Relaxed crystal structures

TlLaTe2 (R-3m), relaxed in r2SCAN+rVV10:
{"group": "R-3m", "cell": {"a": 4.633, "c": 24.104}, "sites": [["Tl", "3a", 0, 0, 0], ["La", "3b", 0, 0, 0.5], ["Te", "6c", 0, 0, 0.2419]]}

TlLaTe2 (Fm-3m), relaxed in r2SCAN+rVV10:
{"group": "Fm-3m", "cell": {"a": 7.947}, "sites": [["Tl", "4a", 0, 0, 0], ["La", "4b", 0.5, 0.5, 0.5], ["Te", "8c", 0.25, 0.25, 0.25]]}

TlAcTe2 (Fm-3m), relaxed in r2SCAN+rVV10:
{"group": "Fm-3m", "cell": {"a": 8.094}, "sites": [["Tl", "4a", 0, 0, 0], ["Ac", "4b", 0.5, 0.5, 0.5], ["Te", "8c", 0.25, 0.25, 0.25]]}

KTlTe2 (I-4), relaxed in r2SCAN+rVV10:
{"group": "I-4", "cell": {"a": 13.24, "c": 6.247}, "sites": [["K", "8g", 0.079, 0.2283, 0.0067], ["Tl", "8g", 0.9192, 0.2348, 0.5044], ["Te", "4e", 0, 0, 0.2777], ["Te", "4f", 0, 0.5, 0.0238], ["Te", "8g", 0.1651, 0.659, -0.0084]]}

KTlTe2 (I-4), relaxed in PBEsol:
{"group": "I-4", "cell": {"a": 13.099, "c": 6.131}, "sites": [["K", "8g", 0.0798, 0.2302, 0.004], ["Tl", "8g", 0.9207, 0.2288, 0.502], ["Te", "4e", 0, 0, 0.2528], ["Te", "4f", 0, 0.5, 0.0125], ["Te", "8g", 0.1654, 0.6591, -0.0057]]}
